Relaxed structures: Fm-3m Na2O(111) on R-3m RbHoO2(10-14)

4 cells of Na2O(111) on 2 of RbHoO2(10-14), with [1-21] along [1-210]; the film is strained by +3.0% and −1.6% in the plane and −0.3% along its normal. The learned potential PET-MAD placed the film on the substrate, for up to three pairs of terminations. DFT then relaxed up to 6 Å on each side of the interface, with the rest of the substrate held and the rest of the film rigid, and the same atoms of each slab alone.

The interface (16 Ho, 48 Na, 56 O and 16 Rb atoms), relaxed in r2SCAN+rVV10:
136
Lattice="6.891 0 0 0 7.5995 0 0 0 51.2" pbc="T T F"
Rb 1.731 4.194 6.714
Rb 5.176 4.194 6.714
O 3.442 6.556 7.009
O 6.887 6.556 7.009
Ho 1.721 0.349 7.275
Ho 5.166 0.349 7.275
O 3.443 1.918 7.382
O 6.889 1.918 7.382
O 1.721 0.527 9.454
O 5.167 0.527 9.454
Ho 3.444 2.07 9.661
Ho 6.89 2.07 9.661
Rb 0.003 5.758 9.663
Rb 3.448 5.758 9.663
O 1.721 3.526 9.946
O 5.167 3.526 9.946
O 0 2.098 12.003
O 3.446 2.098 12.003
Ho 1.723 3.588 12.255
Ho 5.168 3.588 12.255
Rb 1.723 7.388 12.255
Rb 5.168 7.388 12.255
O 0 5.078 12.507
O 3.446 5.078 12.507
O 1.723 3.661 14.545
O 5.168 3.661 14.545
Rb 0 1.351 14.797
Rb 3.446 1.351 14.797
Ho 0 5.151 14.797
Ho 3.446 5.151 14.797
O 1.723 6.641 15.049
O 5.168 6.641 15.049
O 0 5.223 17.088
O 3.446 5.223 17.088
Rb 1.723 2.913 17.34
Rb 5.168 2.913 17.34
Ho 1.723 6.713 17.34
Ho 5.168 6.713 17.34
O 0 0.603 17.591
O 3.446 0.603 17.591
O 1.723 6.785 19.63
O 5.168 6.785 19.63
Ho 0 0.675 19.882
Ho 3.446 0.675 19.882
Rb 0 4.475 19.882
Rb 3.446 4.475 19.882
O 1.723 2.165 20.134
O 5.168 2.165 20.134
O 3.449 0.748 22.177
O 6.889 0.744 22.174
Ho 1.708 2.211 22.429
Ho 5.184 2.218 22.434
Rb 1.695 6.057 22.396
Rb 5.197 6.057 22.42
O 3.446 3.744 22.619
O 0.004 3.674 22.712
O 1.776 2.302 24.722
O 5.114 2.361 24.726
Ho 3.437 3.942 24.753
Ho 0.013 3.769 25.007
O 1.698 5.25 25.004
Rb 3.444 0.161 25.053
O 5.197 5.255 25.103
Rb 6.876 7.545 25.066
Na 1.528 1.409 27.06
Na 4.841 2.89 27.145
Na 4.953 6.39 27.112
Na 1.553 5.157 27.229
O 0.212 3.204 27.518
O 3.71 1.082 27.97
O 0.317 6.932 27.987
O 3.709 4.816 28.083
Na 5.972 1.073 28.653
Na 6.059 4.884 28.729
Na 2.598 3.025 28.772
Na 2.604 6.88 28.774
Na 3.77 1.122 30.335
Na 0.306 3.008 30.349
Na 0.321 6.849 30.31
Na 3.76 4.923 30.355
O 6.058 1.144 31.096
O 2.58 3.011 31.12
O 6.08 4.909 31.107
O 2.625 6.828 31.148
Na 1.468 1.113 31.915
Na 4.901 3.024 31.906
Na 1.462 4.933 31.905
Na 4.921 6.824 31.896
Na 6.09 1.123 33.489
Na 2.644 3.023 33.489
Na 6.09 4.923 33.489
Na 2.644 6.823 33.489
O 1.492 1.124 34.272
O 4.938 3.024 34.272
O 1.492 4.924 34.272
O 4.938 6.823 34.272
Na 3.784 1.124 35.058
Na 0.339 3.024 35.058
Na 3.784 4.924 35.058
Na 0.339 6.823 35.058
Na 1.496 1.123 36.633
Na 4.941 3.023 36.633
Na 1.496 4.923 36.633
Na 4.941 6.823 36.633
O 3.789 1.124 37.416
O 0.344 3.024 37.416
O 3.789 4.924 37.416
O 0.344 6.823 37.416
Na 6.081 1.124 38.202
Na 2.636 3.024 38.202
Na 6.081 4.924 38.202
Na 2.636 6.823 38.202
Na 3.793 1.123 39.776
Na 0.347 3.023 39.776
Na 3.793 4.923 39.776
Na 0.347 6.823 39.776
O 6.099 1.123 40.558
O 2.654 3.023 40.558
O 6.099 4.923 40.558
O 2.654 6.823 40.558
Na 1.501 1.123 41.333
Na 4.947 3.023 41.333
Na 1.501 4.923 41.333
Na 4.947 6.823 41.333
Na 6.129 1.126 42.907
Na 2.683 3.026 42.907
Na 6.129 4.926 42.907
Na 2.683 6.825 42.907
O 1.531 1.127 43.705
O 4.977 3.026 43.705
O 1.531 4.926 43.705
O 4.977 6.826 43.705
Na 3.851 1.125 44.523
Na 0.405 3.025 44.523
Na 3.851 4.925 44.523
Na 0.405 6.824 44.523

The strained slab of Fm-3m Na2O(111) alone (48 Na and 24 O atoms), relaxed in r2SCAN+rVV10:
72
Lattice="6.891 0 0 0 7.5995 0 0 0 30.72" pbc="T T F"
Na 1.418 1.116 6.682
Na 4.866 3.016 6.681
Na 1.419 4.915 6.682
Na 4.867 6.815 6.681
O 3.739 1.116 7.488
O 0.293 3.016 7.489
O 3.739 4.915 7.488
O 0.293 6.816 7.489
Na 6.031 1.117 8.274
Na 2.589 3.015 8.273
Na 6.032 4.916 8.275
Na 2.588 6.816 8.273
Na 3.767 1.117 9.853
Na 0.323 3.017 9.851
Na 3.766 4.917 9.852
Na 0.322 6.817 9.851
O 6.066 1.117 10.642
O 2.62 3.017 10.642
O 6.066 4.917 10.642
O 2.62 6.817 10.642
Na 1.472 1.118 11.427
Na 4.918 3.018 11.426
Na 1.472 4.918 11.426
Na 4.918 6.817 11.426
Na 6.098 1.119 13.004
Na 2.652 3.019 13.004
Na 6.098 4.919 13.004
Na 2.652 6.818 13.004
O 1.501 1.119 13.787
O 4.946 3.019 13.787
O 1.501 4.919 13.787
O 4.946 6.819 13.787
Na 3.792 1.119 14.574
Na 0.347 3.019 14.574
Na 3.792 4.919 14.574
Na 0.347 6.819 14.574
Na 1.504 1.119 16.148
Na 4.949 3.019 16.148
Na 1.504 4.919 16.148
Na 4.949 6.818 16.148
O 3.798 1.119 16.931
O 0.352 3.019 16.931
O 3.798 4.919 16.931
O 0.352 6.819 16.931
Na 6.09 1.119 17.718
Na 2.644 3.019 17.718
Na 6.09 4.919 17.718
Na 2.644 6.819 17.718
Na 3.801 1.119 19.292
Na 0.355 3.019 19.292
Na 3.801 4.919 19.292
Na 0.355 6.818 19.292
O 6.108 1.119 20.073
O 2.662 3.019 20.073
O 6.108 4.919 20.073
O 2.662 6.818 20.073
Na 1.51 1.119 20.849
Na 4.955 3.018 20.849
Na 1.51 4.918 20.849
Na 4.955 6.818 20.849
Na 6.137 1.121 22.422
Na 2.691 3.021 22.422
Na 6.137 4.921 22.422
Na 2.691 6.821 22.422
O 1.539 1.122 23.221
O 4.985 3.022 23.221
O 1.539 4.922 23.221
O 4.985 6.822 23.221
Na 3.859 1.12 24.039
Na 0.413 3.02 24.039
Na 3.859 4.92 24.039
Na 0.413 6.82 24.039
